Relaxed structures from a DFT study of interstitial Hf near the interface of monoclinic HfO2(001) on amorphous SiO2

They can include metastable forms and reference structures, such as a clean host or a free molecule. Learned potentials proposed many of the starting structures, and made any amorphous part.

A periodic cell (Hf51O178Si39, charge -2), relaxed in HSE06:
268
Lattice="11.4649 0 0 0.1224 11.5557 0 0 0 26.6217" pbc="T T T"
O 10.496 1.81 0.083
O 7.956 8.836 0.132
O 1.263 6.679 0.173
O 3.619 11.289 0.221
O 5.908 4.264 0.36
O 5.482 7.089 0.524
O 0.65 9.256 0.462
O 9.623 5.262 0.563
O 2.852 2.472 0.719
Hf 3.616 6.628 0.689
O 7.446 0.098 0.755
Hf 5.608 11.392 0.86
Hf 7.681 4.329 1.036
Hf 10.028 9 0.98
Hf 0.886 2.167 1.104
Hf 9.114 0.795 1.364
Hf 2.501 10.094 1.448
Hf 4.644 3.177 1.453
Hf 0.141 5.525 1.539
Hf 6.832 7.878 1.627
O 1.226 0.262 1.741
O 8.28 2.637 1.877
O 3.64 4.981 1.881
O 5.848 9.617 1.877
O 10.658 7.322 1.976
O 5.46 1.385 2.416
O 7.73 6.072 2.365
O 10.134 10.663 2.386
O 0.933 3.743 2.483
O 3.284 8.327 2.527
O 10.864 1.712 2.704
O 8.627 8.616 2.704
O 6.313 3.949 2.826
O 3.91 10.919 2.81
O 1.58 6.237 2.869
O 10.357 5.078 3.219
O 1.27 9.719 3.23
O 8.184 0.532 3.324
O 3.591 2.857 3.351
O 5.875 7.483 3.425
Hf 0.355 11.517 3.589
Hf 7.172 2.262 3.689
Hf 2.613 4.628 3.697
Hf 9.508 6.908 3.655
Hf 4.836 9.263 3.708
Hf 3.981 1.015 4.053
Hf 10.887 3.303 4.091
Hf 6.332 5.611 4.111
Hf 1.77 7.925 4.053
Hf 8.674 10.262 4.065
O 1.946 0.756 4.408
O 8.887 3.005 4.513
O 4.341 5.345 4.516
O 11.214 7.55 4.541
O 6.66 9.972 4.451
O 10.551 10.512 5.028
O 5.871 1.269 5.066
O 1.302 3.588 5.093
O 8.22 5.883 5.072
O 3.642 8.195 5.14
O 11.155 1.426 5.324
O 6.624 3.73 5.388
O 2.08 6.027 5.421
O 8.953 8.339 5.368
O 4.384 10.66 5.353
O 10.517 4.356 5.94
O 1.372 8.939 5.895
O 8.29 11.244 5.927
O 3.605 1.975 5.956
O 5.978 6.573 6.022
Hf 1.591 1.704 6.26
Hf 8.514 4.025 6.31
Hf 3.953 6.324 6.345
Hf 10.862 8.593 6.302
Hf 6.288 10.926 6.267
Hf 9.913 0.381 6.673
Hf 5.331 2.715 6.71
Hf 7.706 7.316 6.748
Hf 3.108 9.614 6.712
Hf 0.78 5.031 6.757
O 2.132 11.403 7.035
O 8.98 2.2 7.126
O 6.728 9.094 7.107
O 4.387 4.504 7.153
O 11.322 6.827 7.223
O 10.887 10.254 7.633
O 6.224 1.019 7.669
O 1.664 3.331 7.712
O 8.581 5.638 7.741
O 4.012 7.938 7.757
O 0.114 1.267 7.942
O 4.796 10.495 7.932
O 7.042 3.6 7.986
O 2.463 5.893 8.044
O 9.367 8.169 8.039
O 8.839 0.053 8.516
O 2.013 9.269 8.499
O 4.31 2.415 8.559
O 11.161 4.679 8.609
O 6.67 7.005 8.671
Hf 7.925 1.842 8.88
Hf 5.682 8.782 8.919
Hf 1.098 11.083 8.851
Hf 3.336 4.186 8.959
Hf 10.244 6.487 9.041
Hf 4.719 0.57 9.271
Hf 9.386 9.81 9.338
Hf 0.174 2.87 9.353
Hf 7.115 5.178 9.394
Hf 2.502 7.528 9.429
O 2.717 0.237 9.66
O 7.404 9.507 9.741
O 9.651 2.417 9.864
O 5.111 4.882 9.864
O 0.534 7.083 9.917
O 11.26 10.103 10.195
O 6.599 0.818 10.257
O 2.028 3.157 10.307
O 8.966 5.337 10.355
O 4.431 7.716 10.383
O 0.476 0.967 10.54
O 7.342 3.27 10.516
O 5.152 10.208 10.512
O 2.841 5.577 10.638
O 9.697 7.872 10.756
O 4.331 1.597 11.072
O 2.118 8.815 11.101
O 8.984 10.93 11.141
O 11.264 3.862 11.245
Hf 2.334 1.198 11.509
O 6.733 6.123 11.54
Hf 9.225 3.624 11.552
Hf 4.73 5.917 11.61
Hf 7.071 10.449 11.595
Hf 0.12 8.227 11.7
Hf 6.139 2.189 11.778
Hf 10.771 11.509 11.82
Hf 3.852 9.456 11.882
Hf 1.563 4.576 12.021
O 3.027 11.13 12.344
Hf 8.411 7.037 12.417
O 7.536 8.767 12.41
O 5.024 3.851 12.484
O 1.467 6.862 12.579
O 11.051 9.821 12.709
O 9.654 1.631 12.785
O 2.557 2.883 12.846
O 7.215 0.667 12.873
O 7.634 3.065 13.018
O 4.014 7.711 12.996
O 0.706 0.655 13.149
O 9.348 4.95 13.062
O 5.458 10.511 13.093
O 10.489 7.067 13.215
O 3.3 5.388 13.27
Si 4.011 3.111 13.539
O 4.798 1.608 13.606
Si 8.266 1.701 13.622
O 0.474 4.766 13.648
Si 2.729 6.879 13.582
Si 10.584 5.561 13.933
Si 5.051 0.062 14.236
O 1.635 9.838 14.279
O 8.064 6.944 14.413
Si 0.852 11.292 14.465
O 3.91 3.532 15.053
O 2.33 7.418 15.062
O 10.813 11.021 15.055
O 3.946 11.102 15.109
O 8.221 1.698 15.246
O 6.168 0.26 15.377
O 10.374 5.311 15.527
Si 1.655 8.814 15.544
O 9.012 9.11 15.577
O 1.523 0.42 15.727
Si 8.264 7.674 15.816
O 0.115 8.662 15.986
Si 10.396 9.783 16.022
Si 6.917 1.408 16.213
Si 2.915 11.159 16.331
O 6.02 2.759 16.411
Si 4.627 3.601 16.484
O 6.847 7.923 16.529
O 2.494 9.618 16.686
O 4.807 5.174 16.784
O 9.095 6.887 16.994
Si 10.284 5.8 17.063
O 3.56 2.982 17.512
O 0.228 6.469 17.49
O 10.28 10.352 17.509
O 3.397 0.352 17.614
O 4.604 7.74 17.646
O 7.25 0.822 17.675
Si 4.259 6.177 17.941
Si 6.086 8.398 17.854
O 6.274 9.995 17.928
O 10.037 4.673 18.24
O 2.682 6.003 18.152
Si 3.117 1.736 18.425
Si 1.233 6.355 18.742
Si 7.056 11.167 18.735
O 1.544 1.784 18.765
Si 10.089 10.63 19.073
O 5.053 5.716 19.259
O 6.588 7.838 19.294
O 8.495 10.736 19.35
O 10.77 0.422 19.428
O 1.292 7.742 19.54
O 4.048 1.812 19.72
Si 10.725 4.413 19.725
O 0.68 5.195 19.718
O 5.935 0.017 19.918
Si 0.405 1.506 19.89
O 10.741 9.421 19.932
O 11.032 2.868 20.054
Si 6.12 6.54 20.146
O 7.432 5.663 20.392
O 1.809 10.128 20.398
Si 0.726 8.92 20.463
Si 4.857 0.869 20.765
O 9.815 4.963 20.941
O 1.181 0.981 21.228
O 3.798 11.526 21.438
O 5.347 6.894 21.532
Si 2.217 11.21 21.548
Si 8.334 5.041 21.579
O 5.728 1.791 21.738
O 5.365 4.32 21.916
O 7.807 3.552 21.955
O 0.595 8.441 22.003
Si 6.302 3.116 22.461
Si 4.962 5.721 22.599
O 8.222 6.07 22.845
O 3.446 5.606 23.047
O 1.788 10.54 22.974
Si 0.824 9.268 23.379
O 5.838 5.94 23.932
O 6.274 2.999 24.043
O 10.886 9.768 23.951
Si 5.987 11.495 24.034
Si 7.296 6.551 24.103
O 4.281 0.441 24.227
O 1.366 4.99 24.19
O 10.212 0.648 24.302
O 11.08 3.015 24.332
O 7.147 8.134 24.29
Si 2.951 4.811 24.394
O 3.273 3.24 24.506
O 1.396 8.316 24.547
O 8.434 10.284 24.502
O 10.424 5.458 24.716
Si 9.929 10.725 24.809
Si 0.134 4.398 24.982
Si 11.089 1.658 25.175
Si 6.758 1.982 25.329
Si 7.364 9.378 25.303
Hf 3.288 1.49 25.491
O 7.975 6.009 25.489
O 1.166 1.313 25.601
O 6.044 10.275 25.613
O 3.487 5.616 25.674
Si 9.563 6.189 25.843
O 10.1 7.675 26.024
Si 1.427 8.159 26.155
O 5.214 1.801 26.407
O 10.051 10.732 26.423
O 0.479 4.1 26.567
O 2.955 8.538 26.607

A periodic cell (Hf50O178Si39), relaxed in r2SCAN:
267
Lattice="11.4649 0 0 0.1224 11.5557 0 0 0 26.6217" pbc="T T T"
O 0.548 4.133 0.048
O 10.158 2.053 0.063
O 7.941 8.832 0.086
O 3.79 10.921 0.073
O 7.408 0.88 0.155
O 1.257 6.844 0.261
O 9.746 5.343 0.547
O 0.665 9.353 0.469
O 5.438 6.965 0.736
Hf 4.39 3.216 0.9
Hf 3.481 6.758 0.938
Hf 5.353 0.013 1.048
Hf 0.882 2.144 0.989
O 2.818 2.166 1.028
Hf 10.023 9.054 1.006
Hf 7.904 4.484 1.199
Hf 9.171 0.876 1.375
Hf 2.374 10.156 1.494
Hf 0.183 5.562 1.598
Hf 6.827 7.964 1.63
O 1.129 0.228 1.728
O 3.571 4.923 1.677
O 8.45 2.799 1.937
O 6.018 9.798 1.897
O 10.684 7.404 2.002
O 5.466 1.587 2.287
O 7.817 6.238 2.357
O 3.312 8.445 2.398
O 10.123 10.741 2.393
O 0.92 3.793 2.533
O 10.804 1.721 2.652
O 6.399 4.158 2.653
O 8.627 8.712 2.686
O 3.984 11.093 2.65
O 1.744 6.335 2.777
O 7.941 0.536 3.066
O 10.323 5.138 3.201
O 1.316 9.777 3.284
O 3.696 3.007 3.424
O 5.897 7.624 3.443
Hf 0.213 0.035 3.629
Hf 7.098 2.409 3.613
Hf 2.608 4.626 3.701
Hf 9.504 7.01 3.678
Hf 4.859 9.392 3.701
Hf 3.951 1.175 4.027
Hf 8.643 10.362 4.044
Hf 10.873 3.348 4.082
Hf 6.311 5.721 4.104
Hf 1.768 7.956 4.101
O 1.941 0.848 4.352
O 4.319 5.512 4.406
O 8.85 2.997 4.499
O 11.24 7.58 4.546
O 6.649 10.029 4.454
O 5.86 1.362 4.986
O 10.529 10.581 5.005
O 1.302 3.644 5.093
O 8.217 5.955 5.051
O 3.644 8.287 5.071
O 11.148 1.486 5.293
O 6.579 3.828 5.295
O 8.95 8.419 5.337
O 4.366 10.748 5.29
O 2.058 6.091 5.392
O 8.264 11.394 5.837
O 10.495 4.405 5.901
O 1.365 8.967 5.912
O 3.593 1.998 5.965
O 5.963 6.628 6.011
Hf 1.577 1.764 6.278
Hf 8.488 4.076 6.29
Hf 3.935 6.387 6.333
Hf 10.844 8.643 6.324
Hf 6.264 11.004 6.262
Hf 9.893 0.448 6.678
Hf 5.323 2.783 6.688
Hf 3.103 9.684 6.701
Hf 0.761 5.081 6.762
Hf 7.698 7.377 6.75
O 2.1 11.45 6.989
O 8.986 2.277 7.122
O 4.351 4.557 7.082
O 6.733 9.175 7.077
O 11.305 6.874 7.205
O 6.214 1.081 7.624
O 10.873 10.308 7.61
O 1.654 3.373 7.697
O 8.572 5.683 7.72
O 4.01 7.991 7.709
O 0.093 1.318 7.925
O 7.011 3.657 7.943
O 4.775 10.561 7.891
O 2.447 5.945 8.019
O 9.352 8.222 8.01
O 8.8 0.098 8.475
O 4.315 2.487 8.538
O 2.023 9.333 8.488
O 11.144 4.723 8.591
O 6.666 7.067 8.648
Hf 7.91 1.905 8.879
Hf 5.668 8.843 8.909
Hf 1.086 11.137 8.855
Hf 3.321 4.243 8.957
Hf 10.222 6.537 9.047
Hf 4.703 0.635 9.26
Hf 9.376 9.86 9.338
Hf 0.156 2.918 9.361
Hf 7.101 5.236 9.399
Hf 2.491 7.58 9.425
O 2.701 0.313 9.619
O 7.39 9.553 9.716
O 5.095 4.935 9.831
O 9.633 2.451 9.856
O 0.526 7.121 9.89
O 6.593 0.868 10.23
O 11.259 10.151 10.175
O 2.026 3.207 10.289
O 8.964 5.383 10.355
O 4.43 7.766 10.355
O 0.46 1.014 10.537
O 7.323 3.324 10.512
O 5.132 10.265 10.48
O 2.833 5.629 10.627
O 9.682 7.93 10.715
O 4.319 1.636 11.059
O 2.106 8.846 11.088
O 8.975 10.978 11.119
O 11.251 3.893 11.241
Hf 2.315 1.243 11.517
O 6.718 6.151 11.504
Hf 9.209 3.65 11.574
Hf 4.711 5.946 11.618
Hf 7.056 10.489 11.585
Hf 0.108 8.259 11.69
Hf 6.131 2.219 11.782
Hf 10.764 11.552 11.833
Hf 3.854 9.483 11.867
Hf 1.56 4.611 12.026
O 3.001 11.152 12.297
Hf 8.393 7.064 12.404
O 7.522 8.799 12.378
O 5.014 3.888 12.482
O 1.455 6.89 12.564
O 11.02 9.843 12.689
O 9.643 1.665 12.781
O 2.555 2.916 12.849
O 7.208 0.68 12.858
O 7.617 3.079 13.041
O 4.004 7.728 12.974
O 9.344 4.967 13.075
O 5.43 10.534 13.069
O 0.712 0.701 13.156
O 10.471 7.1 13.175
O 3.284 5.415 13.279
O 4.799 1.629 13.597
Si 8.256 1.705 13.638
Si 4.01 3.137 13.557
O 0.467 4.792 13.639
Si 2.71 6.913 13.585
Si 10.585 5.606 13.927
Si 5.028 0.074 14.232
O 1.608 9.888 14.278
O 8.022 6.95 14.379
Si 0.847 11.353 14.492
O 10.782 11.081 15.021
O 3.92 3.53 15.082
O 2.292 7.459 15.054
O 3.898 11.135 15.082
O 8.222 1.635 15.261
O 6.151 0.22 15.373
O 10.418 5.423 15.527
Si 1.614 8.857 15.543
O 8.952 9.141 15.457
O 1.509 0.451 15.778
Si 8.225 7.706 15.779
O 11.526 8.721 15.965
Si 10.319 9.826 15.957
Si 6.912 1.345 16.236
O 6.067 2.735 16.396
Si 2.918 11.18 16.356
Si 4.684 3.591 16.5
O 6.812 7.877 16.53
O 2.474 9.637 16.693
O 4.847 5.17 16.802
O 9.099 6.984 16.968
Si 10.297 5.912 17.063
O 10.088 10.387 17.435
O 3.482 0.339 17.626
O 3.682 2.973 17.589
O 0.207 6.607 17.559
O 7.168 0.725 17.706
O 4.639 7.664 17.804
Si 4.235 6.101 17.992
Si 6.165 8.221 17.962
O 2.646 5.989 18.116
O 6.399 9.8 18.138
O 10.028 4.744 18.193
Si 3.221 1.714 18.476
O 1.636 1.788 18.731
Si 1.237 6.387 18.781
Si 7.065 11.098 18.831
Si 10.092 10.635 19.017
O 10.874 0.372 19.32
O 4.931 5.521 19.332
O 6.706 7.461 19.319
O 8.537 10.81 19.464
Si 10.732 4.392 19.645
O 0.677 5.183 19.703
O 1.364 7.713 19.68
Si 0.448 1.505 19.797
O 4.115 1.767 19.818
O 10.776 9.382 19.777
O 11.014 2.832 19.877
O 6.015 11.461 19.999
Si 6.146 6.18 20.161
O 7.337 5.119 20.375
Si 0.706 8.941 20.481
O 1.8 10.143 20.492
Si 4.847 0.774 20.881
O 9.827 4.838 20.912
O 1.181 1.068 21.181
O 3.608 0.005 21.613
Si 8.368 4.743 21.567
O 5.526 6.481 21.638
Si 2.123 11.276 21.627
O 5.83 1.488 21.959
O 0.361 8.559 22.024
O 8.018 3.24 22.125
O 5.618 3.932 22.539
Si 6.601 2.675 22.729
Si 5.17 5.447 22.837
O 8.242 5.88 22.752
O 1.394 10.756 22.994
O 3.654 5.373 23.268
Si 0.532 9.431 23.377
Si 7.468 6.494 24.038
O 3.704 9.829 23.992
O 10.552 9.871 23.985
O 5.993 5.912 24.154
O 7.372 8.103 24.152
O 9.881 0.807 24.348
O 6.903 2.175 24.266
O 10.886 3.184 24.393
O 1.734 4.483 24.406
O 1.127 8.437 24.52
O 8.054 10.516 24.62
Si 3.222 4.988 24.795
O 10.871 5.691 24.791
Si 9.625 10.873 24.832
Si 0.304 4.369 25.05
Si 10.837 1.789 25.198
Si 7.251 9.269 25.263
O 8.236 6.001 25.39
Si 4.066 9.802 25.461
O 0.841 1.394 25.711
O 4.016 3.886 25.674
O 3.349 6.334 25.65
Si 6.612 2.018 25.843
Si 9.784 6.279 25.808
O 5.738 9.693 25.752
O 10.174 7.804 26.036
Si 1.35 8.241 26.076
O 5.12 1.514 26.224
O 2.965 8.735 26.402
O 9.841 10.84 26.468
O 6.697 3.503 26.559
